Relaxed crystal structures

Zr2V2N3 (C2/m), relaxed in r2SCAN:
{"group": "C2/m", "cell": {"a": 10.581, "b": 3.1, "c": 5.281, "beta": 109.81}, "sites": [["Zr", "4i", 0.393, 0, 0.1717], ["V", "4i", 0.1596, 0, 0.3527], ["N", "2a", 0, 0, 0], ["N", "4i", 0.2458, 0, 0.752]]}

Zr2V2C3 (C2/m), relaxed in PBEsol:
{"group": "C2/m", "cell": {"a": 10.8, "b": 3.152, "c": 5.268, "beta": 108.54}, "sites": [["Zr", "4i", 0.3879, 0, 0.1608], ["V", "4i", 0.1516, 0, 0.3398], ["C", "2a", 0, 0, 0], ["C", "4i", 0.2478, 0, 0.7366]]}
